Relaxed surfaces of IBa2Gd2Co6Si6 (I4/mmm)

Miller indices refer to the conventional cell with roughly a = 3.9 Å, c = 41.2 Å. A slab's termination, or an adsorbate's site, needn't be the most stable one. Unless it was free, the lattice is the bulk crystal's, which may come from another functional.

A (001) slab (4 Ba, 12 Co, 4 Gd, 2 I and 12 Si atoms), relaxed in r2SCAN:
34
Lattice="5.515 0 0 0 5.5139 0 0 0 36.5307" pbc="T T F"
I 2.758 2.757 8.146
Ba 2.758 0 10.481
Ba 0 2.757 10.481
Si 0 0 12.232
Si 2.758 2.757 12.383
Co 1.361 1.361 13.421
Co 4.154 1.361 13.421
Co 1.361 4.153 13.421
Co 4.154 4.153 13.421
Si 2.758 0 14.562
Si 0 2.757 14.563
Gd 0 0 15.882
Gd 2.758 2.757 15.856
Si 2.758 0 17.094
Si 0 2.757 17.102
Co 1.382 1.379 18.266
Co 4.133 1.379 18.266
Co 1.382 4.135 18.266
Co 4.133 4.135 18.266
Si 0 0 19.429
Si 2.758 2.757 19.438
Gd 2.758 0 20.675
Gd 0 2.757 20.65
Si 0 0 21.968
Si 2.758 2.757 21.969
Co 1.361 1.395 23.111
Co 4.154 1.395 23.111
Co 1.361 4.119 23.111
Co 4.154 4.119 23.111
Si 2.758 0 24.148
Si 0 2.757 24.298
Ba 0 0 26.05
Ba 2.758 2.757 26.047
I 2.758 0 28.381

A (118) slab (12 Ba, 36 Co, 12 Gd, 6 I and 36 Si atoms, net moment 0.4 μB), relaxed in r2SCAN with the first 37 atoms held:
102
Lattice="5.515 0 0 -2.7575 23.4814 0 0 0 30.0386" pbc="T T F"
Si 2.758 1.644 12.219
Si 0 19.601 12.403
I 2.758 14.418 12.768
Si 0 9.234 13.133
Si 0 3.71 13.317
Si 2.758 21.597 13.464
Co 1.379 7.599 13.825
Co 4.136 7.599 13.825
Gd 2.758 4.787 13.891
Co 1.379 2.03 13.985
Co 4.136 2.03 13.985
Ba 2.758 10.842 13.989
Ba 0 16.698 13.981
Co -1.379 19.942 14.145
Co 1.379 19.942 14.145
Gd 0 22.753 14.079
Si 0 5.944 14.506
Si 0 0.349 14.653
Si 2.758 18.306 14.837
I 0 13.123 15.202
Si 2.758 7.94 15.567
Si 2.758 2.415 15.751
Si 0 20.302 15.898
Gd 0 3.493 16.325
Co 1.379 6.304 16.259
Co 4.136 6.304 16.259
Co 1.379 0.735 16.419
Co 4.136 0.735 16.419
Ba 0 9.548 16.423
Ba 2.758 15.404 16.415
Gd 2.758 21.459 16.513
Co -1.379 18.647 16.579
Co 1.379 18.647 16.579
Si 2.758 4.649 16.94
Si 0 22.536 17.087
Si 0 17.012 17.271
I 2.758 11.828 17.636
I 2.755 17.838 7.624
Si 0 11.581 8.056
Ba 2.758 13.343 8.224
Ba -0.002 19.976 8.433
Si 0.002 6.342 8.453
Si -0.001 0.812 8.596
Gd 2.759 7.496 8.941
Co 1.371 10.189 9.067
Co 4.146 10.19 9.067
Gd 2.756 1.968 9.152
Co 4.173 4.714 9.25
Co 1.343 4.711 9.252
Co -1.428 22.714 9.4
Co 1.419 22.71 9.394
Si 0 8.516 9.641
Si -0.002 3.001 9.777
I 0 15.562 9.9
Si 2.758 21.064 10.009
Si 2.759 10.595 10.741
Si 2.758 5.023 10.92
Si -0.001 22.924 11.077
Ba 2.757 17.979 11.303
Co 1.384 8.913 11.403
Co 4.131 8.913 11.404
Ba 0 12.291 11.43
Gd -0.001 6.115 11.462
Gd 0.001 0.61 11.649
Co 1.383 3.33 11.572
Co 4.13 3.33 11.573
Co -1.368 21.241 11.727
Co 1.368 21.244 11.725
Si 2.757 7.268 12.072
Si 0.001 6.649 18.02
Si -0.001 1.094 18.182
Si 2.757 18.986 18.331
Co 1.378 5.006 18.678
Co 4.137 5.007 18.675
Gd 2.757 2.168 18.757
Co -1.379 22.914 18.834
Co 1.378 22.913 18.835
Gd 0 20.145 18.941
Ba 2.756 8.243 18.964
Co -1.382 17.347 18.998
Co 1.383 17.346 18.998
Ba 0 13.983 19.052
Si -0.001 3.332 19.327
Si 2.758 21.228 19.49
Si 2.759 15.675 19.679
Si 2.758 5.318 20.428
Si -0.002 23.267 20.635
Si 0.001 17.767 20.753
Co 1.441 3.582 20.982
Co 4.064 3.581 20.979
I 0.002 10.199 20.953
Gd -0.002 0.839 21.244
Co -1.344 21.555 21.158
Co 1.346 21.559 21.158
Co -1.359 16.097 21.342
Co 1.361 16.098 21.342
Gd 2.759 18.766 21.468
Ba 0.002 6.288 21.683
Si 2.755 1.988 21.792
Si 0.002 19.928 21.952
Ba 2.759 13.133 22.33
Si 0.001 14.72 22.403

A (103) slab (12 Ba, 36 Co, 12 Gd, 6 I and 36 Si atoms, net moment 2.4 μB), relaxed in r2SCAN with the first 42 atoms held:
102
Lattice="7.7986 0 0 1.9485 21.54 0 0 0 28.4192" pbc="T T F"
Co 3.901 2.669 11.957
Co 7.801 2.669 11.957
Gd 3.901 10.159 12.044
Gd 7.8 10.159 12.044
Gd 1.952 5.028 12.622
Gd 5.851 5.028 12.622
Co 1.951 12.518 12.71
Co 5.85 12.518 12.71
Si 3.901 13.595 13.014
Si 7.8 13.595 13.014
Ba 1.951 20.85 13.035
Ba 5.85 20.85 13.035
Co 3.901 7.329 13.271
Co 7.801 7.329 13.271
Si 1.952 8.455 13.589
Si 5.851 8.455 13.589
Co 1.952 2.14 13.833
Co 5.851 2.14 13.833
Si 3.902 3.238 14.143
Si 7.801 3.238 14.143
I 3.901 17.834 14.21
I 7.8 17.834 14.21
Si 1.952 10.89 14.276
Si 5.851 10.89 14.276
Co 3.901 11.988 14.586
Co 7.801 11.988 14.586
Si 3.902 5.673 14.83
Si 7.801 5.673 14.83
Co 1.952 6.799 15.148
Co 5.851 6.799 15.148
Si 1.952 0.533 15.406
Si 5.852 0.533 15.406
Ba 1.952 14.819 15.385
Ba 5.851 14.819 15.385
Co 3.902 1.611 15.71
Co 7.801 1.611 15.71
Gd 3.902 9.1 15.797
Gd 7.801 9.1 15.797
Gd 1.952 3.969 16.375
Gd 5.852 3.969 16.375
Co 1.952 11.459 16.462
Co 5.851 11.459 16.462
Si 5.857 3.246 7.737
Si 1.959 3.319 7.739
Co 3.922 3.969 8.372
Co 7.794 3.961 8.375
Gd 1.949 6.14 8.793
Gd 5.851 6.058 8.758
Ba 3.918 0.792 9.004
Ba 7.803 0.806 8.987
Co 3.898 8.378 9.698
Co 7.799 8.376 9.692
Si 1.948 9.461 9.775
Si 5.849 9.466 9.768
I 3.988 18.246 9.862
Co 1.955 3.314 10.089
Co 5.852 3.317 10.091
I 7.879 19.421 10.174
Si 7.802 4.35 10.494
Si 3.902 4.351 10.493
Si 1.957 11.932 10.461
Si 5.846 11.917 10.455
Ba 5.827 15.28 10.661
Co 3.894 12.889 10.945
Co 7.811 12.873 10.947
Si 3.905 6.721 11.13
Si 7.796 6.722 11.129
Co 1.949 7.839 11.423
Co 5.851 7.847 11.421
Ba 1.961 15.882 11.507
Si 1.953 1.609 11.604
Si 5.851 1.684 11.628
Si 7.801 12.444 16.791
Si 3.9 12.519 16.815
Ba 5.841 19.786 16.912
Co 3.904 6.289 16.997
Co 7.8 6.281 16.998
Si 1.948 7.407 17.29
Si 5.856 7.406 17.29
Co 1.96 1.239 17.475
Co 5.841 1.255 17.472
Ba 1.975 20.388 17.758
Si 1.951 9.778 17.926
Si 5.849 9.779 17.925
Si 3.896 2.196 17.959
Si 7.806 2.212 17.964
I 7.721 16.247 18.245
Co 3.899 10.815 18.331
Co 7.799 10.811 18.328
Si 3.905 4.667 18.645
I 3.814 17.422 18.558
Si 7.803 4.663 18.651
Co 1.956 5.75 18.721
Co 5.853 5.753 18.727
Ba 1.935 13.336 19.415
Ba 5.848 13.322 19.432
Gd 3.904 7.988 19.626
Gd 7.801 8.07 19.661
Co 1.931 10.16 20.047
Co 5.857 10.167 20.044
Si 3.894 10.809 20.68
Si 7.795 10.882 20.683

A (101) slab (12 Ba, 36 Co, 12 Gd, 6 I and 36 Si atoms, net moment 0.1 μB), relaxed in r2SCAN with the first 36 atoms held:
102
Lattice="7.7986 0 0 -1.95 20.8222 0 0 0 27.4466" pbc="T T F"
I 0.001 19.909 11.782
I 3.901 19.909 11.782
Si 1.952 3.472 12.195
Si 5.851 3.472 12.195
Co 0.002 4.587 12.299
Co 3.901 4.587 12.299
Gd 1.952 7.027 12.529
Gd 5.851 7.027 12.529
Co 0.002 9.407 12.753
Co 3.901 9.407 12.753
Si 1.952 10.572 12.862
Si 5.851 10.572 12.862
Si 1.952 13.091 13.099
Si 5.851 13.091 13.099
Co 0.002 14.227 13.206
Co 3.901 14.227 13.206
Ba 1.952 17.155 13.481
Ba 5.851 17.155 13.481
Ba 0.002 1.477 13.965
Ba 3.902 1.477 13.965
Co 1.952 4.404 14.241
Co 5.851 4.404 14.241
Si 0.002 5.54 14.347
Si 3.902 5.54 14.347
Si 0.002 8.06 14.584
Si 3.902 8.06 14.584
Co 1.952 9.224 14.694
Co 5.851 9.224 14.694
Gd 0.002 11.604 14.918
Gd 3.902 11.604 14.918
Co 1.952 14.045 15.147
Co 5.851 14.045 15.147
Si 0.002 15.159 15.252
Si 3.902 15.159 15.252
I 0.002 19.544 15.664
I 3.902 19.544 15.664
I -0.005 19.579 7.733
Si 5.858 4.26 8.122
Si 1.964 4.353 8.091
Co 0.002 5.098 8.584
Co 3.925 5.121 8.571
Gd 5.845 7.264 8.559
Gd 1.933 7.355 8.579
Ba 5.886 16.679 8.846
Si 1.943 10.826 8.882
Si 5.849 10.831 8.87
Ba 1.915 16.696 8.863
Co -0.003 9.741 9.008
Co 3.896 9.749 9.016
Si 1.94 13.417 9.086
Si 5.86 13.413 9.085
Co 0 14.387 9.481
Co 3.901 14.356 9.478
Ba 0.048 2.014 9.775
Ba 3.87 2.019 9.779
Co 1.955 4.847 10.376
Co 5.852 4.829 10.385
Si 3.906 5.949 10.561
Si -0.002 5.95 10.564
Si -0.007 8.414 10.748
Si 3.906 8.411 10.749
Co 1.949 9.559 10.833
Co 5.849 9.573 10.829
Gd 0.001 11.938 10.948
Gd 3.9 11.939 10.937
Co 1.95 14.357 11.254
Co 5.852 14.355 11.253
Si 0.001 15.469 11.37
Si 3.901 15.463 11.357
Si 1.954 3.163 16.077
Si 5.851 3.169 16.089
Co 0.004 4.274 16.192
Co 3.901 4.277 16.194
Gd 1.953 6.693 16.498
Gd 5.853 6.693 16.51
Co 0.005 9.072 16.613
Co 3.903 9.058 16.617
Si 1.961 10.217 16.698
Si 5.845 10.221 16.698
Si 1.956 12.681 16.883
Si 5.846 12.682 16.886
Co -0.001 13.784 17.073
Co 3.9 13.804 17.062
Ba 1.906 16.617 17.673
Ba 5.883 16.61 17.668
Co 1.955 4.244 17.966
Co 5.85 4.274 17.968
Si 0.013 5.211 18.361
Si 3.892 5.221 18.362
Co 1.956 8.891 18.437
Co 5.857 8.882 18.43
Ba 0.039 1.924 18.572
Ba 3.866 1.959 18.61
Si 0.01 7.805 18.564
Si 3.903 7.801 18.577
Gd 0.018 11.273 18.869
Gd 3.904 11.368 18.89
Co 1.953 13.53 18.862
Co 5.827 13.509 18.877
Si 3.894 14.371 19.323
Si -0.009 14.273 19.358
I 0.014 19.871 19.714

A (107) slab (16 Ba, 48 Co, 16 Gd, 8 I and 48 Si atoms, net moment 3.4 μB), relaxed in r2SCAN with the first 88 atoms held:
136
Lattice="7.7986 0 0 1.947 24.8197 0 0 0 33.7545" pbc="T T F"
Si 1.951 21.78 12.163
Si 5.85 21.78 12.163
Co 3.9 22.757 12.806
Co 7.8 22.757 12.806
Gd 3.901 19.688 13.12
Gd 7.8 19.688 13.12
Si 1.953 2.1 13.213
Si 5.852 2.1 13.213
Co 3.901 16.569 13.401
Co 7.801 16.569 13.401
Co 3.903 3.053 13.84
Co 7.802 3.053 13.84
Si 1.952 17.522 14.028
Si 5.851 17.522 14.028
Gd 1.951 24.753 14.12
Gd 5.85 24.753 14.12
Si 3.902 14.562 14.414
Si 7.801 14.562 14.414
Co 1.951 21.685 14.435
Co 5.85 21.685 14.435
Ba 1.952 11.968 15.041
Ba 5.852 11.968 15.041
Co 1.952 15.497 15.029
Co 5.851 15.497 15.029
Si 3.901 22.662 15.078
Si 7.8 22.662 15.078
I 3.902 8.739 15.249
I 7.802 8.739 15.249
Si 1.952 19.636 15.42
Si 5.851 19.636 15.42
Co 1.953 1.981 15.468
Co 5.853 1.981 15.468
Ba 1.953 5.509 15.457
Ba 5.852 5.509 15.457
Si 3.903 2.916 16.084
Si 7.802 2.916 16.084
Co 3.901 20.613 16.063
Co 7.801 20.613 16.063
Gd 3.902 17.544 16.377
Gd 7.801 17.544 16.377
Si 3.901 24.776 16.469
Si 7.8 24.776 16.469
Co 3.902 14.425 16.658
Co 7.801 14.425 16.658
Co 3.903 0.909 17.097
Co 7.803 0.909 17.097
Si 1.952 15.378 17.285
Si 5.852 15.378 17.285
Gd 1.952 22.609 17.377
Gd 5.851 22.609 17.377
Si 3.902 12.418 17.671
Si 7.802 12.418 17.671
Co 1.952 19.541 17.691
Co 5.851 19.541 17.691
Ba 1.953 9.824 18.298
Ba 5.852 9.824 18.298
Co 1.953 13.353 18.286
Co 5.852 13.353 18.286
Si 3.902 20.518 18.335
Si 7.801 20.518 18.335
I 3.903 6.595 18.506
I 7.802 6.595 18.506
Ba 1.954 3.365 18.714
Ba 5.853 3.365 18.714
Si 1.952 17.491 18.677
Si 5.852 17.491 18.677
Co 3.901 24.656 18.725
Co 7.801 24.656 18.725
Si 3.904 0.772 19.341
Si 7.803 0.772 19.341
Co 3.902 18.469 19.32
Co 7.801 18.469 19.32
Gd 3.902 15.4 19.634
Gd 7.802 15.4 19.634
Si 3.902 22.632 19.726
Si 7.801 22.632 19.726
Co 3.903 12.281 19.915
Co 7.802 12.281 19.915
Co 1.952 23.584 20.354
Co 5.851 23.584 20.354
Si 1.953 13.233 20.542
Si 5.852 13.233 20.542
Gd 1.952 20.465 20.634
Gd 5.852 20.465 20.634
Co 1.953 17.396 20.948
Co 5.852 17.396 20.948
Si 3.902 18.374 21.592
Si 7.802 18.374 21.592
Si 7.818 19.639 7.912
Si 3.921 19.65 7.934
Ba 1.933 16.951 8.335
Ba 5.895 16.953 8.34
I 7.807 13.868 8.549
Co 5.879 20.1 8.749
Co 1.964 20.071 8.755
Gd 3.892 22.007 9.795
Gd 7.801 21.989 9.784
Co 3.91 18.874 10.173
Co 7.807 18.906 10.176
Si 1.962 19.728 10.881
Si 5.849 19.734 10.875
Si 3.904 16.775 11.073
Si 7.803 16.903 11.166
Co 1.951 23.805 11.36
Co 5.855 23.814 11.365
Si 1.96 -0.002 11.731
Si 5.869 0.004 11.738
Ba 1.931 14.238 11.691
Ba 5.877 14.238 11.69
Co 1.975 17.682 11.785
Co 5.833 17.685 11.781
I 3.904 11.31 11.891
I 3.904 4.032 21.861
Si 1.95 15.342 22.01
Si 5.857 15.338 21.988
Co 3.925 22.478 21.971
Co 7.777 22.479 21.971
Ba 1.929 1.107 22.06
Ba 5.879 1.106 22.06
Co 3.91 16.342 22.413
Co 7.796 16.349 22.421
Si 1.952 23.265 22.588
Si 5.851 23.393 22.678
Si 3.91 20.433 22.876
Si 7.792 20.433 22.875
Co 1.951 21.263 23.572
Co 5.851 21.301 23.573
Gd 1.949 18.217 24.003
Gd 5.849 18.205 23.978
Co 3.9 20.107 25.006
Co 7.802 20.113 25.006
I 7.803 1.495 25.199
Ba 3.875 23.233 25.409
Ba 7.827 23.234 25.413
Si 1.952 20.549 25.841
Si 5.851 20.546 25.831

A (105) slab (12 Ba, 36 Co, 12 Gd, 6 I and 36 Si atoms, net moment 3.9 μB), relaxed in r2SCAN with the first 52 atoms held:
102
Lattice="7.7986 0 0 -1.9515 22.9083 0 0 0 29.6947" pbc="T T F"
Co 1.952 4.402 12.201
Co 5.851 4.402 12.201
Ba 1.951 18.609 12.418
Ba 5.85 18.609 12.418
Co 0.002 9.613 12.497
Co 3.901 9.613 12.497
Gd 1.952 1.409 12.948
Gd 5.852 1.409 12.948
I 0.001 15.441 13.083
I 3.901 15.441 13.083
Gd 0.002 6.565 13.218
Gd 3.902 6.565 13.218
Ba 1.952 12.274 13.748
Ba 5.851 12.274 13.748
Co 0.001 21.27 13.669
Co 3.9 21.27 13.669
Co 0.003 3.572 13.965
Co 3.902 3.572 13.965
Si 1.951 22.302 14.155
Si 5.85 22.302 14.155
Co 1.952 8.783 14.261
Co 5.851 8.783 14.261
Si 1.952 4.631 14.463
Si 5.852 4.631 14.463
Si 0.002 9.796 14.737
Si 3.902 9.796 14.737
Si 0.001 19.427 14.957
Si 3.901 19.427 14.957
Si 0.003 1.684 15.232
Si 3.902 1.684 15.232
Co 1.951 20.44 15.434
Co 5.85 20.44 15.434
Si 1.952 6.921 15.54
Si 5.852 6.921 15.54
Co 1.953 2.743 15.73
Co 5.852 2.743 15.73
Ba 1.952 16.949 15.947
Ba 5.851 16.949 15.947
Co 0.003 7.954 16.025
Co 3.902 7.954 16.025
Gd 0.001 22.658 16.477
Gd 3.901 22.658 16.477
I 0.002 13.782 16.612
I 3.902 13.782 16.612
Gd 0.003 4.906 16.747
Gd 3.902 4.906 16.747
Co 0.002 19.611 17.198
Co 3.901 19.611 17.198
Ba 1.952 10.615 17.277
Ba 5.852 10.615 17.277
Co 0.003 1.913 17.494
Co 3.903 1.913 17.494
Si 1.957 0.591 7.845
Si 5.854 0.567 7.829
Co 0.002 1.121 8.595
Co 3.91 1.125 8.597
Ba 1.976 20.868 8.645
Ba 5.829 20.868 8.644
Gd 5.852 3.123 9.329
I 3.903 17.9 9.272
Gd 1.953 3.161 9.352
Co 1.954 0.141 10.178
Co 5.854 0.174 10.176
Co 0 5.219 10.611
Co 3.9 5.228 10.624
Si 0.011 1.101 10.746
Si 3.897 1.101 10.747
Si 1.947 6.296 10.871
Si 5.854 6.3 10.866
Si 0.002 21.089 11.363
Si 3.901 21.229 11.429
Si 0.003 3.338 11.754
Si 3.901 3.336 11.754
Si 1.954 8.614 11.949
Si 5.849 8.614 11.949
Co 1.93 22.105 11.917
Co 5.872 22.105 11.917
Si 1.951 20.61 17.745
Si 5.851 20.609 17.746
Co 1.933 7.117 17.778
Co 5.87 7.118 17.778
Si 1.949 2.979 17.941
Si 5.855 2.978 17.94
Si 3.901 7.99 18.267
Si 0.003 8.14 18.33
Si 0.003 0.016 18.827
Si 3.906 0.018 18.825
Si 1.941 5.214 18.95
Si 5.862 5.214 18.948
Co 1.955 1.09 19.072
Co 5.853 1.094 19.081
Co 3.901 6.132 19.522
Co 0.002 6.183 19.514
Gd 3.898 3.153 20.346
Gd 0.001 3.189 20.361
I 3.901 11.329 20.419
Ba 1.983 8.356 21.049
Ba 5.818 8.356 21.049
Co 1.952 5.19 21.101
Co 5.85 5.189 21.099
Si 0.001 5.767 21.842
Si 3.901 5.706 21.873

A (101) slab (12 Ba, 36 Co, 12 Gd, 6 I and 36 Si atoms, net moment 0.4 μB), relaxed in r2SCAN with the first 34 atoms held:
102
Lattice="7.7986 0 0 -1.95 20.8222 0 0 0 27.0342" pbc="T T F"
I 0.001 20.274 11.782
I 3.9 20.274 11.782
Si 1.951 3.838 12.195
Si 5.85 3.838 12.195
Co 0.001 4.952 12.299
Co 3.9 4.952 12.299
Gd 1.951 7.392 12.529
Gd 5.85 7.392 12.529
Co 0.001 9.772 12.753
Co 3.9 9.772 12.753
Si 1.951 10.937 12.862
Si 5.85 10.937 12.862
Si 1.951 13.457 13.099
Si 5.85 13.457 13.099
Co 0.001 14.592 13.206
Co 3.9 14.592 13.206
Ba 1.951 17.52 13.481
Ba 5.85 17.52 13.481
Ba 0.001 1.842 13.965
Ba 3.901 1.842 13.965
Co 1.951 4.77 14.241
Co 5.85 4.77 14.241
Si 0.001 5.905 14.347
Si 3.901 5.905 14.347
Si 0.001 8.425 14.584
Si 3.901 8.425 14.584
Co 1.951 9.59 14.694
Co 5.85 9.59 14.694
Gd 0.001 11.969 14.918
Gd 3.901 11.969 14.918
Co 1.951 14.41 15.147
Co 5.85 14.41 15.147
Si 0.001 15.524 15.252
Si 3.901 15.524 15.252
I 3.835 20.249 7.81
I -0.02 20.414 7.881
Si 1.955 4.748 8.078
Si 5.854 4.688 8.095
Co -0.004 5.497 8.576
Co 3.915 5.505 8.57
Gd 1.944 7.728 8.573
Gd 5.849 7.651 8.555
Ba 1.928 17.291 8.77
Si 1.945 11.213 8.898
Si 5.85 11.217 8.887
Co -0.002 10.132 9.023
Co 3.897 10.139 9.028
Si 1.956 13.804 9.132
Si 5.841 13.812 9.14
Co -0.008 14.822 9.48
Co 3.905 14.844 9.475
Ba 5.835 18.001 9.525
Ba 0.002 2.324 9.584
Ba 3.902 2.303 9.572
Co 1.952 5.208 10.367
Co 5.85 5.197 10.377
Si -0.003 6.316 10.563
Si 3.904 6.317 10.561
Si -0.006 8.783 10.748
Si 3.905 8.782 10.747
Co 1.948 9.932 10.835
Co 5.849 9.943 10.831
Gd 0 12.332 10.952
Gd 3.9 12.321 10.95
Co 1.952 14.755 11.255
Co 5.845 14.763 11.258
Si 0.003 15.895 11.389
Si 3.894 15.901 11.392
Si 1.951 3.457 16.049
Si 5.852 3.507 16.068
I 3.876 19.748 16.112
Co 0.008 4.623 16.181
Co 3.894 4.62 16.179
Gd 1.945 7.055 16.502
Gd 5.855 7.053 16.51
Co 0.002 9.439 16.6
Co 3.902 9.433 16.607
Si 1.953 10.581 16.683
Si 5.849 10.584 16.683
Si 1.952 13.032 16.89
Si 5.849 13.033 16.89
Co 0.001 14.133 17.105
Co 3.9 14.138 17.061
Ba 1.917 16.849 17.734
Ba 5.877 16.847 17.726
Co 1.948 4.593 17.93
Co 5.854 4.636 17.942
Si 0.014 5.584 18.341
Si 3.888 5.567 18.339
Co 1.96 9.238 18.396
Co 5.839 9.237 18.394
Ba 3.878 2.328 18.529
Ba 0.028 2.364 18.571
Si 0.003 8.216 18.599
Si 3.898 8.159 18.57
I -0.013 19.947 18.687
Gd -0.002 11.417 18.908
Gd 3.9 11.571 18.866
Co 1.981 13.766 18.92
Co 5.818 13.766 18.921
Si 3.899 14.712 19.294
Si 0.001 14.445 19.426

A (105) slab (12 Ba, 36 Co, 12 Gd, 6 I and 36 Si atoms), relaxed in r2SCAN with the first 38 atoms held:
102
Lattice="7.7986 0 0 -1.9515 22.9083 0 0 0 26.166" pbc="T T F"
Si 0.002 9.796 11.209
Si 3.902 9.796 11.209
Si 0.001 19.427 11.429
Si 3.901 19.427 11.429
Si 0.003 1.684 11.703
Si 3.902 1.684 11.703
Co 1.951 20.44 11.905
Co 5.85 20.44 11.905
Si 1.952 6.921 12.011
Si 5.852 6.921 12.011
Co 1.953 2.743 12.201
Co 5.852 2.743 12.201
Ba 1.952 16.949 12.418
Ba 5.851 16.949 12.418
Co 0.003 7.954 12.497
Co 3.902 7.954 12.497
Gd 0.001 22.658 12.948
Gd 3.901 22.658 12.948
I 0.002 13.782 13.083
I 3.902 13.782 13.083
Gd 0.003 4.906 13.218
Gd 3.902 4.906 13.218
Ba 1.952 10.615 13.748
Ba 5.852 10.615 13.748
Co 0.002 19.611 13.669
Co 3.901 19.611 13.669
Co 0.003 1.913 13.965
Co 3.903 1.913 13.965
Si 1.952 20.643 14.155
Si 5.851 20.643 14.155
Co 1.953 7.124 14.261
Co 5.852 7.124 14.261
Si 1.953 2.972 14.463
Si 5.852 2.972 14.463
Si 0.003 8.137 14.737
Si 3.902 8.137 14.737
Si 0.002 17.768 14.957
Si 3.902 17.768 14.957
Si 0.011 21.533 7.868
Si 3.911 21.533 7.868
Si -0.008 3.731 8.169
Si 3.891 3.731 8.169
Si 1.961 8.776 8.426
Si 5.86 8.776 8.426
Co 1.962 22.117 8.559
Co 5.861 22.117 8.559
Ba 1.958 18.861 8.732
Ba 5.857 18.861 8.732
Co 1.942 4.325 8.834
Co 5.841 4.325 8.834
Co 0.01 9.478 9.057
Co 3.91 9.478 9.057
Gd 1.942 1.419 9.217
Gd 5.841 1.419 9.217
I 0.01 15.645 9.258
I 3.909 15.645 9.258
Gd 0.011 6.548 9.489
Gd 3.91 6.548 9.489
Ba 1.963 12.083 9.669
Ba 5.863 12.083 9.669
Co 0.005 21.328 10.185
Co 3.904 21.328 10.185
Co -0.001 3.583 10.484
Co 3.898 3.583 10.484
Co 1.956 8.763 10.738
Co 5.855 8.763 10.738
Si 1.951 22.322 10.717
Si 5.85 22.322 10.717
Si 1.952 4.625 10.991
Si 5.851 4.625 10.991
Si 0.004 0.031 15.175
Si 3.903 0.031 15.175
Si 1.953 5.242 15.449
Si 5.852 5.242 15.449
Co 1.948 18.802 15.428
Co 5.848 18.802 15.428
Co 1.957 1.073 15.682
Co 5.856 1.073 15.682
Co 0 6.236 15.981
Co 3.899 6.236 15.981
Ba 1.94 15.481 16.497
Ba 5.84 15.481 16.497
Gd -0.006 21.016 16.677
Gd 3.893 21.016 16.677
Gd 0.014 3.237 16.949
Gd 3.914 3.237 16.949
I -0.005 11.919 16.908
I 3.894 11.919 16.908
Co -0.006 18.086 17.109
Co 3.894 18.086 17.109
Co 0.015 0.331 17.332
Co 3.914 0.331 17.332
Ba 1.946 8.703 17.434
Ba 5.845 8.703 17.434
Co 1.942 5.447 17.607
Co 5.841 5.447 17.607
Si 1.943 18.788 17.74
Si 5.842 18.788 17.74
Si 1.964 0.925 17.997
Si 5.863 0.925 17.997
Si -0.007 6.032 18.298
Si 3.893 6.032 18.298

A (103) slab (12 Ba, 36 Co, 12 Gd, 6 I and 36 Si atoms, net moment 3.3 μB), relaxed in r2SCAN with the first 44 atoms held:
102
Lattice="7.7986 0 0 1.9485 21.54 0 0 0 27.0584" pbc="T T F"
Co 1.951 3.199 11.276
Co 5.85 3.199 11.276
Si 3.901 4.297 11.586
Si 7.8 4.297 11.586
Si 1.951 11.949 11.719
Si 5.85 11.949 11.719
I 3.9 18.893 11.653
I 7.799 18.893 11.653
Co 3.9 13.047 12.029
Co 7.8 13.047 12.029
Si 3.901 6.732 12.273
Si 7.8 6.732 12.273
Co 1.951 7.858 12.591
Co 5.85 7.858 12.591
Si 1.952 1.592 12.849
Si 5.851 1.592 12.849
Ba 1.951 15.877 12.828
Ba 5.85 15.877 12.828
Co 3.901 2.669 13.153
Co 7.801 2.669 13.153
Gd 3.901 10.159 13.24
Gd 7.8 10.159 13.24
Gd 1.952 5.028 13.818
Gd 5.851 5.028 13.818
Co 1.951 12.518 13.906
Co 5.85 12.518 13.906
Si 3.901 13.595 14.21
Si 7.8 13.595 14.21
Ba 1.951 20.85 14.231
Ba 5.85 20.85 14.231
Co 3.901 7.329 14.467
Co 7.801 7.329 14.467
Si 1.952 8.455 14.785
Si 5.851 8.455 14.785
Co 1.952 2.14 15.029
Co 5.851 2.14 15.029
Si 3.902 3.238 15.339
Si 7.801 3.238 15.339
I 3.901 17.834 15.406
I 7.8 17.834 15.406
Si 1.952 10.89 15.472
Si 5.851 10.89 15.472
Co 3.901 11.988 15.782
Co 7.801 11.988 15.782
Ba 1.768 15.728 7.232
I 8.218 19.015 7.536
Si 5.868 13.579 7.807
Si 1.974 12.701 7.973
Co 7.895 13.771 8.428
Si 3.895 8.092 8.475
Si 7.794 8.121 8.455
Co 3.84 13.772 8.453
Si 1.942 3.013 8.948
Si 5.838 3.037 8.942
Co 5.845 8.798 9.048
Co 1.943 8.894 8.974
Ba 5.887 16.818 9
Gd 3.997 11.097 9.329
Gd 7.74 11.114 9.337
Co 3.885 3.724 9.509
Co 7.792 3.704 9.518
Gd 5.859 6.032 9.864
Gd 1.953 6.057 9.858
Co 1.96 13.5 10.14
Ba 7.763 0.526 10.203
Co 5.851 13.577 10.174
Ba 3.91 0.594 10.26
Si 3.863 14.646 10.467
Si 7.839 14.625 10.451
Co 3.896 8.394 10.762
Co 7.809 8.391 10.757
Si 1.954 9.51 11.078
Si 5.857 9.497 11.11
Si 7.795 5.685 15.945
Si 3.899 5.675 15.978
Co 1.955 6.786 16.293
Co 5.846 6.791 16.299
Si 1.988 0.542 16.593
Si 5.814 0.564 16.608
Ba 1.931 14.649 16.774
Ba 5.882 14.709 16.84
Co 7.8 1.611 16.887
Co 3.892 1.687 16.918
Gd 3.906 9.055 17.162
Gd 7.8 9.107 17.161
Co 1.961 11.472 17.563
Co 5.844 11.479 17.558
Gd 1.856 4.092 17.725
Gd 5.913 4.072 17.718
Co 7.81 6.38 18.01
Co 3.913 6.274 18.086
Si 3.904 12.324 18.064
Si 7.801 12.26 18.065
Ba 1.916 19.919 18.07
Co 2.013 1.415 18.607
Co 5.754 1.417 18.632
Si 1.962 7.095 18.584
Si 5.858 7.058 18.606
Si 3.878 2.491 19.082
Si 7.783 1.613 19.252
I 7.371 17.731 19.524
Ba 6.036 21.011 19.854
